Relaxed structures from a DFT study of interstitial N at the 30° Shockley partial in Si (Fd-3m)

They can include metastable forms and reference structures, such as a clean host or a free molecule. Learned potentials proposed many of the starting structures, and made any amorphous part.

The defect in the perfect supercell (NSi576, charge -1), relaxed in r2SCAN:
577
Lattice="20.0042 -18.8602 0 20.0042 18.8602 0 0 0 15.3993" pbc="T T T"
Si 20.001 -16.508 -0.001
Si 22.223 -15.719 -0.001
Si 15.559 -13.361 0.001
Si 22.227 -13.361 0.001
Si 17.782 -12.575 0
Si 24.45 -12.572 0
Si 11.116 -10.217 -0.001
Si 17.783 -10.218 0.001
Si 24.454 -10.214 0.002
Si 13.338 -9.431 0
Si 20.005 -9.432 0.001
Si 26.676 -9.423 0.002
Si 20.005 -7.075 0.001
Si 26.652 -7.063 0.027
Si 15.56 -6.288 0
Si 22.227 -6.288 0.004
Si 28.863 -6.273 0.04
Si 15.559 -3.93 -0.001
Si 22.225 -3.931 0.005
Si 28.874 -3.91 0.037
Si 11.114 -3.142 -0.001
Si 17.781 -3.145 0.001
Si 24.447 -3.144 0.01
Si 11.114 -0.784 -0.001
Si 24.448 -0.786 0.006
Si 20.004 -0.001 0.001
Si 26.67 0.003 0.011
Si 33.337 -0.001 0.004
Si 6.667 2.358 -0.001
Si 26.671 2.36 0.005
Si 33.34 2.355 0.005
Si 8.889 3.146 -0.001
Si 22.227 3.143 0
Si 28.893 3.149 0.008
Si 35.562 3.142 0.002
Si 8.89 5.503 -0.001
Si 28.894 5.504 0.002
Si 31.119 6.286 0.002
Si 11.108 8.649 0.001
Si 31.053 -3.02 0.118
Si 31.086 -0.698 0.064
Si 13.28 11.798 0.14
Si 18.89 -15.72 1.925
Si 18.892 -13.363 1.926
Si 25.561 -13.358 1.926
Si 14.448 -12.573 1.927
Si 21.114 -12.576 1.926
Si 14.449 -10.216 1.925
Si 21.116 -10.218 1.927
Si 27.783 -10.212 1.929
Si 10.005 -9.43 1.924
Si 16.671 -9.431 1.926
Si 23.338 -9.431 1.928
Si 30.004 -9.423 1.929
Si 10.009 -7.072 1.92
Si 16.67 -7.074 1.925
Si 23.325 -7.073 1.937
Si 12.229 -6.286 1.923
Si 18.892 -6.289 1.926
Si 25.54 -6.283 1.946
Si 5.556 -3.928 1.919
Si 12.226 -3.929 1.923
Si 18.892 -3.932 1.926
Si 25.545 -3.925 1.945
Si 7.779 -3.142 1.922
Si 14.448 -3.143 1.924
Si 21.114 -3.146 1.929
Si 34.441 -3.145 1.928
Si 1.108 -0.789 1.921
Si 7.779 -0.785 1.923
Si 14.448 -0.786 1.923
Si 21.115 -0.788 1.926
Si 27.774 -0.774 1.945
Si 34.444 -0.788 1.931
Si 3.33 -0.001 1.923
Si 10.002 0.002 1.923
Si 16.671 -0.002 1.922
Si 23.337 -0.001 1.93
Si 36.669 -0.005 1.924
Si 3.332 2.356 1.924
Si 10.002 2.359 1.923
Si 16.671 2.355 1.918
Si 23.339 2.357 1.925
Si 36.672 2.353 1.926
Si 5.555 3.144 1.924
Si 12.225 3.146 1.922
Si 18.894 3.142 1.92
Si 25.561 3.145 1.93
Si 32.228 3.146 1.931
Si 12.225 5.504 1.921
Si 18.893 5.5 1.913
Si 25.562 5.502 1.923
Si 32.23 5.502 1.928
Si 7.779 6.29 1.925
Si 14.449 6.288 1.917
Si 21.116 6.286 1.918
Si 27.784 6.29 1.927
Si 14.443 8.646 1.905
Si 21.116 8.644 1.911
Si 27.786 8.646 1.922
Si 16.666 9.434 1.905
Si 23.339 9.43 1.917
Si 16.656 11.793 1.874
Si 23.341 11.788 1.91
Si 18.885 12.569 1.903
Si 25.564 12.575 1.917
Si 18.885 14.927 1.914
Si 21.109 15.713 1.918
Si 29.99 -7.065 1.955
Si 32.204 -6.269 2.026
Si 32.21 -3.908 1.971
Si 27.763 -3.134 1.954
Si 29.981 0.057 1.977
Si 29.991 2.398 1.955
Si 20.002 -16.506 3.85
Si 22.225 -15.718 3.85
Si 13.338 -7.073 3.849
Si 8.9 -6.285 3.843
Si 8.892 -3.928 3.846
Si 15.558 -3.93 3.85
Si 35.557 -3.932 3.847
Si 4.444 -3.143 3.844
Si 11.114 -3.142 3.848
Si 17.781 -3.147 3.85
Si 4.444 -0.785 3.847
Si 11.114 -0.785 3.848
Si 17.783 -0.791 3.846
Si 37.782 -0.79 3.849
Si 6.667 0.001 3.848
Si 13.337 0 3.848
Si 20.005 -0.004 3.849
Si 6.668 2.359 3.849
Si 13.337 2.357 3.846
Si 20.006 2.353 3.844
Si 8.891 3.146 3.849
Si 15.562 3.138 3.843
Si 22.228 3.142 3.848
Si 8.892 5.504 3.849
Si 15.562 5.494 3.837
Si 22.23 5.499 3.841
Si 11.115 6.29 3.847
Si 17.784 6.285 3.837
Si 24.452 6.287 3.847
Si 11.115 8.648 3.849
Si 17.782 8.644 3.828
Si 24.455 8.644 3.84
Si 13.339 9.432 3.837
Si 20.006 9.429 3.835
Si 26.677 9.432 3.846
Si 20.009 11.787 3.823
Si 26.685 11.789 3.837
Si 15.564 12.57 3.818
Si 22.232 12.573 3.834
Si 22.226 14.93 3.841
Si 17.777 15.712 3.844
Si 20.001 18.857 3.848
Si 15.558 -13.362 3.852
Si 22.226 -13.361 3.851
Si 17.78 -12.576 3.851
Si 24.449 -12.573 3.851
Si 11.115 -10.215 3.85
Si 17.781 -10.218 3.851
Si 24.449 -10.216 3.853
Si 13.338 -9.43 3.85
Si 20.003 -9.432 3.852
Si 26.67 -9.428 3.855
Si 19.997 -7.074 3.855
Si 26.66 -7.07 3.866
Si 15.559 -6.288 3.85
Si 22.216 -6.287 3.86
Si 28.881 -6.284 3.875
Si 22.219 -3.93 3.859
Si 28.888 -3.924 3.871
Si 24.439 -3.141 3.867
Si 31.11 -3.129 3.894
Si 24.443 -0.783 3.86
Si 31.108 -0.772 3.876
Si 26.664 0.006 3.867
Si 33.336 0 3.859
Si 26.668 2.364 3.86
Si 33.337 2.357 3.856
Si 35.561 3.14 3.852
Si 28.884 3.168 3.876
Si 28.89 5.518 3.862
Si 31.118 6.288 3.854
Si 13.339 11.792 3.884
Si 16.686 11.786 5.734
Si 23.367 11.787 5.747
Si 18.89 -15.72 5.775
Si 18.892 -13.363 5.776
Si 25.562 -13.358 5.775
Si 14.447 -12.576 5.777
Si 21.114 -12.576 5.776
Si 14.448 -10.218 5.776
Si 21.114 -10.218 5.777
Si 27.786 -10.213 5.777
Si 10.004 -9.429 5.775
Si 16.67 -9.432 5.776
Si 23.336 -9.431 5.779
Si 10.005 -7.071 5.773
Si 16.667 -7.074 5.777
Si 23.33 -7.073 5.782
Si 30.007 -7.07 5.791
Si 12.226 -6.286 5.774
Si 18.888 -6.289 5.78
Si 25.55 -6.286 5.788
Si 32.234 -6.284 5.772
Si 5.559 -3.927 5.769
Si 12.225 -3.929 5.774
Si 18.889 -3.931 5.778
Si 25.557 -3.928 5.788
Si 32.225 -3.926 5.81
Si 7.781 -3.141 5.771
Si 14.447 -3.144 5.775
Si 21.11 -3.144 5.782
Si 27.781 -3.143 5.796
Si 34.451 -3.15 5.779
Si 1.11 -0.788 5.772
Si 7.78 -0.784 5.772
Si 14.447 -0.787 5.773
Si 21.112 -0.787 5.778
Si 27.78 -0.784 5.789
Si 34.448 -0.791 5.781
Si 3.333 0 5.773
Si 10.003 0.002 5.773
Si 16.672 -0.008 5.77
Si 23.334 0.002 5.783
Si 30.002 0.005 5.802
Si 36.672 -0.005 5.776
Si 16.675 2.346 5.764
Si 3.334 2.357 5.774
Si 10.003 2.359 5.773
Si 23.336 2.359 5.778
Si 30.002 2.362 5.79
Si 36.672 2.353 5.777
Si 5.556 3.144 5.774
Si 12.226 3.144 5.771
Si 18.896 3.137 5.767
Si 25.557 3.147 5.783
Si 32.227 3.142 5.783
Si 12.228 5.501 5.77
Si 18.9 5.492 5.758
Si 25.56 5.504 5.776
Si 32.228 5.5 5.779
Si 7.781 6.289 5.775
Si 14.455 6.278 5.761
Si 21.121 6.283 5.764
Si 27.78 6.298 5.784
Si 14.455 8.633 5.753
Si 21.125 8.64 5.757
Si 27.783 8.653 5.777
Si 10.005 9.432 5.777
Si 16.677 9.426 5.755
Si 23.347 9.43 5.763
Si 18.909 12.57 5.751
Si 25.581 12.576 5.759
Si 18.895 14.928 5.766
Si 21.116 15.715 5.768
Si 13.36 11.772 7.636
Si 20.072 11.783 7.646
Si 20.003 -16.506 7.7
Si 22.225 -15.719 7.7
Si 15.558 -13.364 7.702
Si 22.227 -13.361 7.7
Si 17.78 -12.577 7.701
Si 24.449 -12.574 7.701
Si 11.114 -10.216 7.701
Si 17.781 -10.219 7.701
Si 24.45 -10.216 7.702
Si 13.337 -9.431 7.701
Si 20.003 -9.433 7.702
Si 26.673 -9.43 7.704
Si 13.336 -7.074 7.7
Si 20.001 -7.075 7.704
Si 26.669 -7.072 7.707
Si 8.894 -6.285 7.698
Si 15.557 -6.288 7.702
Si 22.222 -6.288 7.707
Si 28.892 -6.29 7.719
Si 8.891 -3.928 7.698
Si 15.557 -3.93 7.701
Si 22.224 -3.93 7.706
Si 28.897 -3.932 7.72
Si 35.565 -3.94 7.698
Si 31.124 -3.153 7.75
Si 4.447 -3.141 7.695
Si 11.113 -3.142 7.699
Si 17.779 -3.145 7.703
Si 24.446 -3.144 7.712
Si 4.447 -0.784 7.697
Si 11.114 -0.785 7.698
Si 17.78 -0.787 7.7
Si 24.447 -0.786 7.707
Si 31.115 -0.793 7.723
Si 37.784 -0.793 7.7
Si 6.669 0.002 7.698
Si 13.336 0 7.698
Si 20.002 -0.001 7.702
Si 26.67 0.001 7.713
Si 33.339 -0.009 7.71
Si 6.669 2.359 7.699
Si 13.337 2.357 7.697
Si 20.003 2.356 7.697
Si 26.67 2.359 7.707
Si 33.338 2.35 7.706
Si 8.892 3.146 7.699
Si 15.566 3.128 7.687
Si 22.225 3.144 7.701
Si 28.893 3.147 7.713
Si 35.561 3.138 7.703
Si 8.894 5.503 7.699
Si 15.572 5.479 7.677
Si 22.227 5.501 7.695
Si 28.894 5.504 7.705
Si 11.118 6.288 7.697
Si 17.793 6.274 7.68
Si 24.449 6.289 7.699
Si 31.118 6.286 7.704
Si 11.121 8.645 7.697
Si 17.8 8.628 7.67
Si 24.452 8.647 7.694
Si 13.349 9.418 7.675
Si 20.02 9.425 7.679
Si 26.673 9.436 7.7
Si 26.675 11.792 7.696
Si 15.587 12.563 7.659
Si 22.274 12.574 7.668
Si 22.231 14.932 7.692
Si 17.783 15.709 7.694
Si 20.002 18.856 7.698
Si 32.246 -6.329 9.523
Si 16.82 11.768 9.504
Si 18.889 -15.723 9.625
Si 18.892 -13.364 9.626
Si 25.563 -13.359 9.625
Si 14.447 -12.577 9.627
Si 21.114 -12.576 9.626
Si 14.448 -10.219 9.626
Si 21.116 -10.219 9.626
Si 27.788 -10.216 9.626
Si 10.003 -9.429 9.625
Si 16.67 -9.433 9.626
Si 23.339 -9.431 9.628
Si 10.004 -7.072 9.623
Si 16.669 -7.075 9.626
Si 23.338 -7.074 9.63
Si 30.019 -7.079 9.631
Si 12.226 -6.286 9.624
Si 18.891 -6.289 9.628
Si 25.561 -6.289 9.635
Si 5.556 -3.926 9.622
Si 12.224 -3.929 9.624
Si 18.892 -3.931 9.627
Si 25.56 -3.931 9.635
Si 34.452 -3.167 9.63
Si 7.779 -3.141 9.623
Si 14.446 -3.143 9.625
Si 21.114 -3.145 9.63
Si 27.783 -3.147 9.642
Si 1.112 -0.786 9.623
Si 7.78 -0.784 9.623
Si 14.447 -0.785 9.624
Si 21.114 -0.787 9.627
Si 27.783 -0.788 9.637
Si 34.447 -0.806 9.633
Si 3.334 0.001 9.623
Si 10.003 0.003 9.623
Si 16.67 0 9.625
Si 23.337 0 9.631
Si 30.006 -0.003 9.647
Si 36.668 -0.011 9.627
Si 36.671 2.348 9.626
Si 3.334 2.358 9.624
Si 10.004 2.36 9.624
Si 16.67 2.357 9.622
Si 23.337 2.358 9.626
Si 30.004 2.355 9.636
Si 5.556 3.144 9.624
Si 12.227 3.148 9.622
Si 18.893 3.142 9.621
Si 25.559 3.145 9.63
Si 32.228 3.138 9.632
Si 12.232 5.506 9.622
Si 18.894 5.499 9.616
Si 25.561 5.502 9.625
Si 32.229 5.496 9.628
Si 7.781 6.287 9.625
Si 14.467 6.264 9.595
Si 21.116 6.287 9.619
Si 27.782 6.291 9.628
Si 14.476 8.609 9.58
Si 21.119 8.645 9.614
Si 27.784 8.648 9.624
Si 10.006 9.427 9.623
Si 16.698 9.417 9.586
Si 23.341 9.432 9.618
Si 23.345 11.789 9.616
Si 18.996 12.573 9.559
Si 25.565 12.577 9.621
Si 18.896 14.928 9.62
Si 21.115 15.717 9.619
Si 32.237 -3.971 9.666
Si 13.553 11.719 11.263
Si 15.716 12.522 11.381
Si 20.001 -16.509 11.55
Si 22.224 -15.719 11.549
Si 11.114 -10.217 11.549
Si 13.337 -9.431 11.55
Si 13.337 -7.073 11.549
Si 8.893 -6.285 11.548
Si 35.539 -3.99 11.545
Si 8.891 -3.927 11.548
Si 15.558 -3.93 11.55
Si 4.442 -3.143 11.547
Si 11.113 -3.141 11.549
Si 4.444 -0.786 11.548
Si 11.114 -0.784 11.549
Si 17.781 -0.787 11.549
Si 37.78 -0.801 11.549
Si 6.667 0.001 11.548
Si 13.336 0.003 11.549
Si 6.668 2.358 11.549
Si 13.336 2.361 11.548
Si 20.004 2.357 11.547
Si 8.89 3.145 11.549
Si 15.559 3.149 11.547
Si 8.894 5.502 11.549
Si 15.558 5.507 11.544
Si 22.227 5.501 11.545
Si 11.114 6.297 11.547
Si 17.783 6.288 11.539
Si 24.45 6.288 11.548
Si 17.784 8.645 11.532
Si 24.451 8.646 11.545
Si 11.126 8.654 11.546
Si 13.363 9.39 11.485
Si 20.006 9.431 11.537
Si 26.673 9.433 11.548
Si 20.01 11.788 11.536
Si 26.676 11.79 11.546
Si 22.231 12.572 11.543
Si 22.224 14.93 11.545
Si 17.751 15.699 11.544
Si 19.997 18.853 11.547
Si 15.558 -13.366 11.551
Si 22.227 -13.361 11.55
Si 17.78 -12.578 11.55
Si 24.45 -12.573 11.55
Si 17.782 -10.22 11.55
Si 24.454 -10.215 11.552
Si 20.004 -9.433 11.551
Si 26.678 -9.428 11.552
Si 20.005 -7.075 11.552
Si 26.686 -7.07 11.554
Si 15.559 -6.287 11.55
Si 22.227 -6.289 11.555
Si 28.911 -6.288 11.566
Si 22.227 -3.931 11.555
Si 28.893 -3.932 11.568
Si 31.119 -3.169 11.6
Si 17.781 -3.145 11.551
Si 24.449 -3.144 11.559
Si 24.449 -0.787 11.556
Si 31.116 -0.807 11.567
Si 20.004 -0.001 11.551
Si 26.672 0 11.56
Si 33.338 -0.016 11.56
Si 33.338 2.344 11.555
Si 26.671 2.358 11.555
Si 22.226 3.144 11.55
Si 28.893 3.148 11.557
Si 35.559 3.136 11.552
Si 28.894 5.504 11.552
Si 31.118 6.286 11.552
N 33.223 -6.218 12.577
Si 16.638 11.784 13.42
Si 18.888 -15.723 13.474
Si 18.892 -13.364 13.475
Si 25.562 -13.359 13.475
Si 14.447 -12.576 13.475
Si 21.115 -12.576 13.475
Si 14.448 -10.219 13.474
Si 21.117 -10.218 13.476
Si 27.795 -10.211 13.475
Si 10.004 -9.43 13.474
Si 16.671 -9.432 13.475
Si 23.34 -9.431 13.476
Si 30.014 -9.414 13.475
Si 10.005 -7.072 13.472
Si 16.671 -7.075 13.475
Si 23.343 -7.073 13.478
Si 29.971 -7.057 13.526
Si 12.226 -6.286 13.474
Si 18.893 -6.289 13.476
Si 25.566 -6.287 13.482
Si 5.556 -3.928 13.471
Si 12.225 -3.929 13.473
Si 18.892 -3.931 13.476
Si 25.56 -3.929 13.486
Si 34.404 -3.19 13.476
Si 7.779 -3.142 13.473
Si 14.447 -3.143 13.474
Si 21.115 -3.145 13.478
Si 27.782 -3.142 13.492
Si 1.106 -0.791 13.472
Si 7.78 -0.784 13.473
Si 14.447 -0.785 13.473
Si 21.115 -0.787 13.476
Si 27.782 -0.785 13.487
Si 34.446 -0.824 13.479
Si 3.329 -0.002 13.473
Si 10.002 0.003 13.473
Si 16.67 0 13.473
Si 23.338 0 13.479
Si 30.004 0.004 13.49
Si 36.662 -0.012 13.474
Si 36.67 2.347 13.476
Si 3.332 2.355 13.474
Si 10.003 2.361 13.473
Si 16.67 2.358 13.47
Si 23.338 2.357 13.475
Si 30.003 2.36 13.481
Si 5.554 3.143 13.474
Si 18.893 3.144 13.471
Si 25.56 3.145 13.478
Si 32.228 3.14 13.478
Si 12.225 3.15 13.472
Si 12.225 5.509 13.471
Si 18.892 5.502 13.465
Si 25.561 5.502 13.473
Si 32.229 5.497 13.476
Si 7.78 6.29 13.474
Si 14.444 6.307 13.47
Si 21.116 6.288 13.469
Si 27.783 6.29 13.476
Si 21.116 8.645 13.464
Si 27.785 8.647 13.473
Si 14.438 8.667 13.455
Si 16.667 9.432 13.454
Si 23.339 9.431 13.468
Si 23.343 11.789 13.466
Si 18.869 12.564 13.457
Si 25.564 12.575 13.47
Si 18.879 14.923 13.464
Si 21.104 15.711 13.468
Si 32.128 -3.805 13.633
Si 32.109 -6.114 13.78
Si 13.339 -7.073 15.397
Si 8.894 -6.286 15.397
Si 8.892 -3.928 15.397
Si 35.539 -3.938 15.395
Si 4.441 -3.144 15.395
Si 4.443 -0.786 15.397
Si 17.782 -0.788 15.397
Si 37.777 -0.796 15.397
Si 6.666 0 15.398
Si 13.336 0.002 15.398
Si 13.336 2.36 15.396
Si 20.005 2.356 15.396
Si 15.559 3.146 15.394
Si 15.556 5.504 15.388
Si 22.228 5.501 15.394
Si 11.111 6.292 15.397
Si 17.78 6.288 15.389
Si 24.45 6.288 15.397
Si 17.776 8.646 15.381
Si 24.451 8.645 15.393
Si 13.322 9.448 15.393
Si 20.001 9.43 15.387
Si 26.674 9.432 15.397
Si 20 11.788 15.377
Si 26.676 11.79 15.394
Si 15.507 12.566 15.357
Si 22.224 12.572 15.387
Si 22.222 14.93 15.391
Si 17.763 15.705 15.391
Si 19.996 18.854 15.397
